Relaxed structures from a DFT study of Ge on P's site at the perfect screw dislocation in GaP (F-43m)

They can include metastable forms and reference structures, such as a clean host or a free molecule. Learned potentials proposed many of the starting structures, and made any amorphous part.

The defect in the perfect supercell (Ga288GeP287, charge +1), relaxed in r2SCAN:
576
Lattice="20.0321 -18.8864 0 20.0321 18.8864 0 0 0 15.4207" pbc="T T T"
P 20.036 -16.522 0
Ga 22.26 -15.737 0.001
P 15.58 -13.379 0
P 22.257 -13.376 0
Ga 17.806 -12.592 0
Ga 24.482 -12.591 0.001
P 11.129 -10.232 -0.001
P 17.804 -10.229 0
P 24.479 -10.23 0.001
Ga 13.354 -9.446 0
Ga 20.03 -9.443 0.001
Ga 26.703 -9.443 0.003
P 13.354 -7.082 0
P 20.028 -7.081 0
P 26.701 -7.083 0.003
Ga 8.903 -6.297 0
Ga 15.579 -6.296 0
Ga 22.254 -6.295 0.001
Ga 28.924 -6.292 0.006
P 8.905 -3.934 0
P 15.579 -3.932 0
P 22.252 -3.934 0
P 28.906 -3.93 0.022
P 35.65 -3.922 0.009
Ga 31.139 -3.178 0.037
Ga 4.457 -3.147 0
Ga 11.129 -3.148 0
Ga 17.804 -3.146 0
Ga 24.478 -3.149 0
P 4.455 -0.785 0
P 11.13 -0.784 0
P 17.805 -0.784 0
P 24.482 -0.787 0
P 31.157 -0.791 0.007
P 37.848 -0.783 0
Ga 0.006 0.002 0.001
Ga 6.679 0 0.001
Ga 13.355 0.002 0
Ga 20.032 0.002 0
Ga 26.709 -0.004 -0.001
P 6.679 2.363 0
P 13.355 2.366 0
P 20.032 2.363 0
P 26.708 2.359 -0.001
Ga 8.903 3.148 0.001
Ga 22.258 3.149 0
Ga 35.614 3.143 -0.001
Ga 15.581 3.15 0
P 8.902 5.512 0.001
P 15.582 5.515 0
P 22.258 5.51 0
Ga 11.127 6.296 0.002
Ga 17.809 6.3 0
Ga 24.483 6.296 -0.001
Ga 31.161 6.29 -0.001
P 11.127 8.663 0.002
P 17.808 8.662 0
P 24.484 8.657 -0.001
Ga 13.357 9.435 0.009
Ga 20.035 9.448 0
Ga 26.709 9.442 0
P 13.361 11.803 0.011
P 20.035 11.808 0
P 26.711 11.804 -0.001
Ga 15.586 12.603 0.001
Ga 22.261 12.594 0
P 22.265 14.954 0
Ga 17.831 15.74 0.013
Ga 18.92 -15.739 1.927
P 18.919 -13.377 1.928
P 25.596 -13.376 1.928
Ga 14.468 -12.593 1.928
Ga 21.144 -12.59 1.928
P 14.467 -10.23 1.927
P 21.141 -10.23 1.928
P 27.82 -10.228 1.929
Ga 10.016 -9.446 1.927
Ga 16.692 -9.443 1.928
Ga 23.366 -9.443 1.929
Ga 30.044 -9.44 1.932
P 10.017 -7.083 1.927
P 16.691 -7.081 1.928
P 23.364 -7.083 1.929
P 30.046 -7.078 1.929
Ga 12.241 -6.297 1.927
Ga 18.916 -6.294 1.928
Ga 25.588 -6.296 1.93
Ga 32.272 -6.291 1.936
P 5.569 -3.934 1.927
P 12.242 -3.933 1.927
P 18.915 -3.932 1.928
P 25.575 -3.935 1.936
Ga 27.796 -3.152 1.94
Ga 34.502 -3.153 1.922
Ga 7.793 -3.148 1.928
Ga 14.466 -3.147 1.927
Ga 21.14 -3.146 1.928
P 1.119 -0.784 1.928
P 7.793 -0.786 1.928
P 14.467 -0.783 1.927
P 21.142 -0.785 1.927
P 27.819 -0.788 1.929
P 34.502 -0.788 1.926
Ga 3.343 0.002 1.929
Ga 10.017 0 1.928
Ga 16.693 0.002 1.927
Ga 23.369 0 1.927
Ga 30.045 -0.002 1.929
Ga 36.728 -0.002 1.925
P 3.341 2.363 1.928
P 10.017 2.363 1.928
P 16.693 2.365 1.927
P 23.37 2.361 1.927
P 30.047 2.363 1.927
P 36.727 2.361 1.927
Ga 5.565 3.149 1.929
Ga 12.241 3.149 1.928
Ga 25.595 3.146 1.926
Ga 32.275 3.141 1.926
Ga 18.92 3.151 1.927
P 12.242 5.513 1.929
P 18.92 5.512 1.927
P 25.596 5.508 1.926
P 32.274 5.506 1.926
Ga 7.788 6.297 1.93
Ga 14.468 6.293 1.93
Ga 21.146 6.298 1.927
Ga 27.821 6.292 1.926
P 14.472 8.657 1.934
P 21.146 8.659 1.927
P 27.823 8.655 1.926
Ga 16.698 9.448 1.929
Ga 23.372 9.445 1.927
P 16.698 11.808 1.928
P 23.373 11.805 1.927
Ga 18.924 12.594 1.929
Ga 25.598 12.591 1.927
P 18.941 14.954 1.937
Ga 21.16 15.741 1.933
P 32.27 -3.929 1.958
P 20.033 -16.524 3.855
Ga 22.259 -15.737 3.855
P 15.58 -13.378 3.855
P 22.257 -13.377 3.855
Ga 17.806 -12.591 3.855
Ga 24.482 -12.589 3.856
P 11.129 -10.231 3.854
P 17.804 -10.229 3.855
P 24.481 -10.229 3.856
Ga 13.354 -9.444 3.855
Ga 20.029 -9.442 3.856
Ga 26.706 -9.441 3.857
P 13.354 -7.082 3.855
P 20.027 -7.081 3.856
P 26.706 -7.081 3.856
Ga 8.904 -6.297 3.855
Ga 15.579 -6.295 3.855
Ga 22.252 -6.294 3.857
Ga 28.931 -6.293 3.858
P 8.907 -3.935 3.854
P 15.577 -3.932 3.855
P 22.245 -3.934 3.858
P 28.93 -3.932 3.858
P 35.618 -3.932 3.854
Ga 31.159 -3.151 3.871
Ga 4.46 -3.147 3.857
Ga 11.13 -3.148 3.855
Ga 17.802 -3.145 3.855
Ga 24.468 -3.147 3.861
P 4.456 -0.786 3.855
P 11.13 -0.785 3.855
P 17.804 -0.783 3.855
P 24.479 -0.786 3.856
P 31.159 -0.787 3.855
P 37.841 -0.786 3.854
Ga 0.003 0.001 3.855
Ga 6.679 0.001 3.856
Ga 13.354 0.001 3.855
Ga 20.03 0.003 3.855
Ga 26.705 -0.001 3.856
Ga 33.387 -0.004 3.853
P 6.679 2.362 3.856
P 13.355 2.364 3.856
P 20.031 2.364 3.855
P 26.707 2.361 3.854
P 33.388 2.359 3.854
Ga 8.903 3.149 3.857
Ga 15.581 3.149 3.856
Ga 22.257 3.15 3.854
Ga 28.932 3.147 3.856
Ga 35.613 3.146 3.854
P 8.903 5.511 3.856
P 15.582 5.511 3.857
P 22.258 5.51 3.854
P 28.935 5.509 3.854
Ga 11.127 6.298 3.857
Ga 17.808 6.299 3.856
Ga 24.483 6.296 3.854
Ga 31.161 6.292 3.855
P 11.129 8.66 3.857
P 17.809 8.66 3.856
P 24.485 8.657 3.854
Ga 13.355 9.445 3.859
Ga 20.035 9.446 3.856
Ga 26.709 9.442 3.854
P 13.357 11.805 3.859
P 20.037 11.806 3.856
P 26.712 11.803 3.854
Ga 15.583 12.594 3.856
Ga 22.262 12.593 3.856
P 22.269 14.953 3.859
Ga 17.812 15.739 3.855
Ga 18.92 -15.738 5.782
P 18.919 -13.377 5.782
P 25.596 -13.376 5.783
Ga 14.467 -12.592 5.782
Ga 21.144 -12.589 5.783
P 14.467 -10.23 5.782
P 21.143 -10.229 5.783
P 27.821 -10.228 5.783
Ga 10.016 -9.445 5.782
Ga 16.692 -9.442 5.783
Ga 23.368 -9.442 5.783
Ga 30.046 -9.44 5.784
P 10.017 -7.083 5.782
P 16.69 -7.08 5.783
P 23.366 -7.081 5.783
P 30.047 -7.079 5.784
Ga 12.241 -6.296 5.783
Ga 18.915 -6.294 5.783
Ga 25.592 -6.294 5.784
Ga 32.274 -6.294 5.785
P 5.573 -3.935 5.782
P 12.242 -3.933 5.783
P 18.91 -3.932 5.783
P 25.588 -3.933 5.783
P 32.277 -3.934 5.782
Ga 7.796 -3.148 5.783
Ga 14.466 -3.146 5.783
Ga 21.134 -3.145 5.783
Ga 27.814 -3.149 5.784
Ga 34.504 -3.148 5.782
P 1.116 -0.785 5.782
P 7.794 -0.786 5.783
P 14.467 -0.783 5.783
P 21.141 -0.784 5.783
P 27.819 -0.786 5.782
P 34.501 -0.786 5.782
Ga 3.341 0.001 5.783
Ga 10.017 0.001 5.783
Ga 16.692 0.002 5.783
Ga 23.366 0.002 5.783
Ga 30.045 0 5.781
Ga 36.727 -0.001 5.782
P 3.34 2.362 5.782
P 10.017 2.363 5.783
P 16.694 2.365 5.783
P 23.368 2.363 5.782
P 30.047 2.363 5.781
P 36.727 2.361 5.782
Ga 5.565 3.149 5.783
Ga 25.594 3.148 5.782
Ga 32.274 3.145 5.782
Ga 12.241 3.15 5.783
Ga 18.92 3.151 5.783
P 12.242 5.512 5.784
P 18.92 5.512 5.783
P 25.596 5.509 5.782
P 32.274 5.508 5.782
Ga 7.788 6.298 5.783
Ga 14.467 6.298 5.784
Ga 21.147 6.297 5.783
Ga 27.82 6.295 5.782
P 14.47 8.659 5.785
P 21.148 8.658 5.783
P 27.823 8.657 5.782
Ga 16.695 9.447 5.784
Ga 23.373 9.444 5.783
P 16.697 11.808 5.783
P 23.375 11.804 5.782
Ga 18.923 12.594 5.783
Ga 25.599 12.591 5.783
P 18.925 14.954 5.782
Ga 21.151 15.741 5.782
P 20.034 -16.524 7.71
Ga 22.259 -15.737 7.71
P 15.581 -13.377 7.709
P 22.258 -13.376 7.71
Ga 17.806 -12.59 7.71
Ga 24.483 -12.589 7.71
P 11.129 -10.231 7.71
P 17.804 -10.229 7.71
P 24.482 -10.228 7.71
Ga 13.354 -9.444 7.71
Ga 20.03 -9.442 7.71
Ga 26.706 -9.441 7.71
P 13.354 -7.081 7.71
P 20.028 -7.081 7.71
P 26.706 -7.08 7.711
Ga 8.904 -6.297 7.71
Ga 15.579 -6.294 7.711
Ga 22.253 -6.294 7.71
Ga 28.931 -6.292 7.71
P 8.907 -3.934 7.711
P 15.578 -3.932 7.711
P 22.245 -3.933 7.708
P 28.93 -3.931 7.708
P 35.618 -3.931 7.71
Ga 4.46 -3.146 7.708
Ga 11.13 -3.148 7.711
Ga 17.802 -3.145 7.712
Ga 24.468 -3.147 7.706
Ga 31.16 -3.149 7.695
P 4.456 -0.785 7.709
P 11.13 -0.785 7.71
P 17.805 -0.783 7.711
P 24.479 -0.785 7.709
P 31.159 -0.785 7.706
P 37.842 -0.785 7.709
Ga 0.003 0.002 7.71
Ga 6.68 0.001 7.71
Ga 13.355 0.002 7.711
Ga 20.031 0.003 7.711
Ga 26.705 0 7.709
Ga 33.386 -0.003 7.71
P 6.679 2.363 7.71
P 13.355 2.365 7.711
P 20.032 2.364 7.711
P 26.707 2.362 7.708
P 33.388 2.36 7.709
Ga 8.903 3.15 7.71
Ga 15.581 3.15 7.712
Ga 22.258 3.15 7.711
Ga 28.931 3.149 7.706
Ga 35.613 3.147 7.71
P 8.903 5.511 7.71
P 15.582 5.513 7.711
P 22.258 5.511 7.71
P 28.935 5.511 7.709
Ga 11.127 6.299 7.71
Ga 17.808 6.299 7.711
Ga 24.484 6.296 7.711
Ga 31.161 6.293 7.709
P 11.129 8.66 7.711
P 17.809 8.66 7.71
P 24.485 8.657 7.71
Ga 13.354 9.446 7.71
Ga 20.036 9.446 7.71
Ga 26.71 9.442 7.711
P 13.357 11.807 7.711
P 20.037 11.806 7.709
P 26.712 11.804 7.71
Ga 15.583 12.595 7.711
Ga 22.262 12.593 7.71
P 22.27 14.953 7.706
Ga 17.812 15.74 7.71
Ga 18.921 -15.738 9.637
P 18.919 -13.376 9.637
P 25.597 -13.375 9.637
Ga 14.468 -12.592 9.637
Ga 21.145 -12.589 9.637
P 14.467 -10.229 9.637
P 21.142 -10.229 9.637
P 27.821 -10.227 9.638
Ga 10.016 -9.446 9.638
Ga 16.692 -9.442 9.637
Ga 23.367 -9.442 9.637
Ga 30.045 -9.438 9.636
P 10.017 -7.083 9.638
P 16.691 -7.08 9.638
P 23.365 -7.082 9.637
P 30.047 -7.076 9.638
Ga 12.241 -6.296 9.638
Ga 18.917 -6.294 9.638
Ga 25.589 -6.294 9.637
Ga 32.271 -6.286 9.636
P 5.57 -3.933 9.637
P 12.242 -3.933 9.639
P 18.915 -3.932 9.638
P 25.575 -3.934 9.63
P 32.269 -3.925 9.606
Ga 27.797 -3.151 9.628
Ga 34.501 -3.151 9.642
Ga 7.793 -3.148 9.638
Ga 14.466 -3.146 9.639
Ga 21.141 -3.146 9.639
P 1.12 -0.783 9.636
P 7.793 -0.785 9.637
P 14.468 -0.783 9.639
P 21.143 -0.785 9.638
P 27.818 -0.786 9.634
P 34.502 -0.787 9.636
Ga 3.344 0.003 9.636
Ga 10.017 0.001 9.638
Ga 16.693 0.003 9.639
Ga 23.369 0.001 9.639
Ga 30.044 0.004 9.632
Ga 36.728 -0.001 9.639
P 3.342 2.364 9.637
P 10.017 2.364 9.638
P 16.694 2.366 9.639
P 23.37 2.362 9.638
P 30.046 2.368 9.633
P 36.727 2.362 9.637
Ga 5.566 3.15 9.637
Ga 12.242 3.15 9.638
Ga 25.596 3.147 9.638
Ga 32.275 3.143 9.637
Ga 18.92 3.151 9.639
P 12.242 5.514 9.638
P 18.921 5.513 9.638
P 25.596 5.508 9.638
P 32.275 5.507 9.637
Ga 7.789 6.298 9.637
Ga 14.468 6.296 9.639
Ga 21.147 6.299 9.638
Ga 27.822 6.293 9.638
P 14.472 8.66 9.635
P 21.147 8.659 9.638
P 27.823 8.656 9.638
Ga 16.698 9.449 9.639
Ga 23.373 9.445 9.638
P 16.698 11.81 9.638
P 23.374 11.806 9.637
Ga 18.925 12.595 9.637
Ga 25.599 12.592 9.638
P 18.942 14.955 9.627
Ga 21.161 15.742 9.632
P 28.908 -3.927 11.542
Ga 31.142 -3.168 11.533
P 31.155 -0.784 11.55
P 20.037 -16.521 11.564
Ga 22.261 -15.736 11.565
P 15.58 -13.378 11.564
P 22.258 -13.375 11.565
Ga 17.807 -12.591 11.565
Ga 24.483 -12.589 11.565
P 11.129 -10.232 11.566
P 17.805 -10.229 11.565
P 24.48 -10.229 11.565
Ga 13.354 -9.445 11.565
Ga 20.03 -9.442 11.565
Ga 26.704 -9.442 11.564
P 13.354 -7.082 11.566
P 20.029 -7.081 11.566
P 26.703 -7.081 11.565
Ga 8.904 -6.297 11.566
Ga 15.579 -6.295 11.566
Ga 22.254 -6.294 11.566
Ga 28.927 -6.289 11.562
P 8.906 -3.934 11.566
P 15.579 -3.932 11.566
P 22.252 -3.933 11.566
P 35.651 -3.921 11.555
Ga 4.457 -3.146 11.565
Ga 11.129 -3.148 11.566
Ga 17.804 -3.146 11.566
Ga 24.478 -3.148 11.566
P 4.456 -0.784 11.565
P 11.13 -0.784 11.566
P 17.805 -0.783 11.566
P 24.482 -0.787 11.565
P 37.849 -0.782 11.563
Ga 0.008 0.004 11.563
Ga 6.68 0.001 11.565
Ga 13.355 0.002 11.566
Ga 20.032 0.002 11.566
Ga 26.709 -0.004 11.565
Ga 33.386 -0.015 11.569
P 6.679 2.364 11.565
P 13.355 2.367 11.566
P 20.032 2.364 11.566
P 26.709 2.359 11.565
P 33.388 2.356 11.564
Ga 8.904 3.149 11.565
Ga 22.259 3.149 11.566
Ga 28.935 3.142 11.566
Ga 35.614 3.144 11.565
Ga 15.581 3.151 11.567
P 8.903 5.513 11.565
P 15.582 5.515 11.566
P 22.258 5.511 11.565
P 28.936 5.506 11.566
Ga 11.127 6.297 11.565
Ga 17.809 6.301 11.566
Ga 24.484 6.296 11.566
Ga 31.161 6.29 11.565
P 11.128 8.665 11.566
P 17.809 8.662 11.566
P 24.485 8.657 11.565
Ga 13.356 9.441 11.563
Ga 20.035 9.448 11.566
Ga 26.71 9.443 11.566
P 13.358 11.811 11.562
P 20.036 11.808 11.565
P 26.711 11.805 11.565
Ga 15.585 12.605 11.567
Ga 22.262 12.594 11.565
P 22.266 14.955 11.564
Ga 17.832 15.741 11.552
Ga 18.927 -15.733 13.493
P 18.921 -13.372 13.493
P 25.593 -13.378 13.493
Ga 14.468 -12.595 13.493
Ga 21.147 -12.588 13.493
P 14.467 -10.231 13.493
P 21.143 -10.227 13.493
P 27.811 -10.234 13.494
Ga 10.016 -9.446 13.493
Ga 16.692 -9.444 13.493
Ga 23.368 -9.441 13.494
P 10.017 -7.083 13.493
P 16.691 -7.081 13.493
P 23.366 -7.081 13.493
P 30.03 -7.091 13.494
Ga 32.259 -6.351 13.503
Ga 12.241 -6.297 13.493
Ga 18.917 -6.295 13.494
Ga 25.592 -6.294 13.494
P 5.569 -3.933 13.493
P 12.242 -3.933 13.493
P 18.915 -3.933 13.493
P 25.593 -3.933 13.493
Ge 32.281 -3.904 13.489
Ga 27.824 -3.155 13.492
Ga 34.537 -3.156 13.493
Ga 7.793 -3.147 13.493
Ga 14.467 -3.147 13.493
Ga 21.141 -3.147 13.494
P 1.118 -0.784 13.492
P 7.793 -0.785 13.493
P 14.468 -0.783 13.493
P 21.143 -0.785 13.493
P 27.821 -0.79 13.492
P 34.525 -0.776 13.491
Ga 3.343 0.001 13.493
Ga 10.017 0.001 13.493
Ga 16.694 0.002 13.494
Ga 23.37 0 13.493
Ga 30.053 -0.02 13.491
Ga 36.738 0.01 13.492
P 3.341 2.363 13.493
P 10.017 2.365 13.493
P 16.694 2.365 13.493
P 23.37 2.361 13.493
P 30.049 2.352 13.492
P 36.735 2.373 13.492
Ga 5.565 3.147 13.493
Ga 25.596 3.146 13.493
Ga 32.274 3.138 13.492
Ga 12.242 3.15 13.494
Ga 18.921 3.151 13.493
P 12.242 5.517 13.494
P 18.92 5.512 13.493
P 25.596 5.508 13.492
P 32.274 5.504 13.492
Ga 7.786 6.29 13.494
Ga 14.468 6.299 13.494
Ga 21.147 6.299 13.493
Ga 27.822 6.293 13.493
P 14.469 8.667 13.494
P 21.146 8.659 13.493
P 27.823 8.655 13.493
Ga 10.002 9.43 13.495
Ga 23.372 9.445 13.493
Ga 16.698 9.451 13.494
P 16.697 11.813 13.493
P 23.373 11.806 13.493
Ga 18.924 12.598 13.493
Ga 25.598 12.592 13.493
P 18.93 14.958 13.492
Ga 21.153 15.741 13.493
Ga 33.387 -0.017 15.414
P 33.388 2.354 15.419
Ga 28.934 3.141 15.419
P 28.935 5.505 15.419
